Relaxed structures from a DFT study of Mg on Hf's site next to N on O's site in HfZrO4 (Pc); polar orthorhombic phase, Hf and Zr in alternate (001) planes, on the O site with 2 Hf at 2.04 to 2.14 Å and 1 Zr at 2.17 Å

They can include metastable forms, forms that only their symmetry keeps from distorting, and reference structures, such as a clean host or a free molecule. Many lattices were held, and may come from another functional. Learned potentials proposed many of the starting structures, and made any amorphous part.

A supercell with the defect (23 Hf, 1 Mg, 1 N, 95 O and 24 Zr atoms, charge -1), relaxed in r2SCAN:
144
Lattice="-5.2731 -10.1022 5.0861 -5.25 5.0511 -10.1482 5.2808 -5.0511 -10.1641" pbc="T T T"
Zr -0.119 -1.16 -17.776
O -1.387 -4.856 -16.483
O -1.371 0.198 -16.478
N -3.675 -7.655 -16.13
O -0.702 -2.194 -15.936
Hf -2.463 -6.18 -15.225
Hf 0.204 -3.867 -15.23
Hf -2.419 -1.155 -15.221
Mg -5.007 -9.128 -15.029
O -3.835 -5.234 -13.953
O -3.807 -0.18 -13.959
O -1.163 0.195 -13.957
O -1.181 -4.826 -13.947
O -1.925 -7.211 -13.441
O -4.548 -2.872 -13.417
O 0.735 -2.868 -13.423
O -1.919 -2.156 -13.401
O -4.539 -7.968 -13.253
Zr -2.789 -8.913 -12.677
Zr -5.387 -6.272 -12.681
Zr -0.143 -6.23 -12.695
Zr -2.767 -3.86 -12.675
Zr 2.534 -3.884 -12.71
Zr -0.127 -1.182 -12.694
Zr -2.775 1.194 -12.676
O 3.801 -4.96 -11.483
O -4.017 -10.308 -11.353
O -1.391 -9.923 -11.392
O -4.024 -5.246 -11.393
O 1.209 -5.209 -11.413
O -1.402 -4.861 -11.4
O -4.033 -0.199 -11.399
O -1.406 0.184 -11.406
O -0.71 -7.246 -10.884
O -3.335 -2.858 -10.864
O 2.049 -2.845 -10.875
O -5.974 -2.215 -10.898
O -0.679 -2.195 -10.871
O -3.312 -7.923 -10.802
O -5.97 -7.245 -10.839
O -3.333 2.164 -10.841
Hf 0.192 -8.923 -10.165
Hf 2.834 -6.212 -10.164
Hf 0.202 -3.878 -10.159
Hf -2.444 -1.174 -10.155
Hf -2.419 -11.282 -10.119
Hf -5.053 -8.921 -10.134
Hf -2.437 -6.227 -10.142
Hf -5.086 -3.889 -10.146
Hf -5.076 1.166 -10.134
O -1.158 -9.901 -8.868
O -3.806 -5.239 -8.875
O 1.438 -5.237 -8.896
O -6.433 -4.897 -8.897
O -1.169 -4.859 -8.891
O 4.046 -4.894 -8.887
O -3.816 -0.208 -8.877
O -6.447 0.17 -8.878
O -1.191 0.174 -8.891
O -3.791 -10.294 -8.842
O 0.725 -7.909 -8.378
O 3.355 -7.227 -8.353
O 0.752 -2.851 -8.39
O -7.157 -2.213 -8.404
O -1.917 -2.192 -8.363
O -1.852 -12.286 -8.311
O -4.54 -7.942 -8.308
O -7.194 -7.229 -8.333
O -1.92 -7.224 -8.335
O -4.552 -2.887 -8.348
O -4.571 2.148 -8.316
Zr -0.005 -11.303 -7.647
Zr -2.741 -8.938 -7.58
Zr 2.503 -8.885 -7.605
Zr -5.416 -6.235 -7.617
Zr -0.133 -6.236 -7.621
Zr -8.136 -3.852 -7.57
Zr -2.78 -3.869 -7.608
Zr 2.528 -3.891 -7.648
Zr -5.432 -1.203 -7.611
Zr -0.162 -1.202 -7.615
Zr -2.788 1.19 -7.61
O -4.07 -10.274 -6.298
O -1.412 -10.125 -6.31
O 1.209 -10.133 -6.349
O -9.26 -5.301 -6.318
O -4.041 -5.251 -6.322
O 1.233 -5.228 -6.339
O -1.406 -4.875 -6.331
O -6.678 -4.841 -6.324
O -4.061 -0.201 -6.317
O -1.421 0.159 -6.349
O 0.074 -12.506 -5.908
O -3.336 -7.932 -5.768
O 1.909 -7.852 -5.782
O -0.753 -7.297 -5.843
O -5.994 -7.233 -5.802
O -3.403 -2.841 -5.815
O 1.92 -2.849 -5.813
O -6.121 -2.254 -5.821
O -0.742 -2.224 -5.826
O -3.336 2.185 -5.766
Hf -5.123 -8.896 -5.071
Hf 0.168 -8.911 -5.055
Hf -7.747 -6.206 -5.078
Hf -2.46 -6.219 -5.079
Hf -5.11 -3.889 -5.078
Hf 0.197 -3.865 -5.073
Hf -2.463 -1.182 -5.073
Hf -2.564 -11.221 -4.99
O -3.863 -10.266 -3.792
O -1.222 -9.907 -3.814
O -3.833 -5.232 -3.812
O -6.472 -4.867 -3.802
O -1.192 -4.872 -3.823
O -3.833 -0.198 -3.806
O -1.19 0.18 -3.843
O -9.071 -5.301 -3.734
O -1.901 -12.28 -3.318
O -4.566 -7.919 -3.28
O -7.187 -7.251 -3.277
O -1.922 -7.218 -3.293
O -4.582 -2.874 -3.287
O 0.697 -2.876 -3.269
O -1.933 -2.194 -3.303
Zr -2.771 -8.894 -2.532
Zr -5.431 -6.235 -2.529
Zr -0.148 -6.223 -2.539
Zr -2.786 -3.857 -2.534
Zr -0.144 -1.152 -2.499
O -4.041 -10.309 -1.267
O -1.417 -9.92 -1.257
O -1.416 -4.877 -1.258
O -4.051 -5.24 -1.247
O -3.361 -7.897 -0.784
O -6.009 -7.268 -0.743
O -3.367 -2.842 -0.743
O -0.728 -2.23 -0.712
Hf -2.455 -11.273 0.007
Hf -5.097 -8.952 -0.044
Hf -2.451 -6.248 -0.005
O -3.845 -10.283 1.259
O -3.8 -5.226 1.271
O -4.535 -7.909 1.63
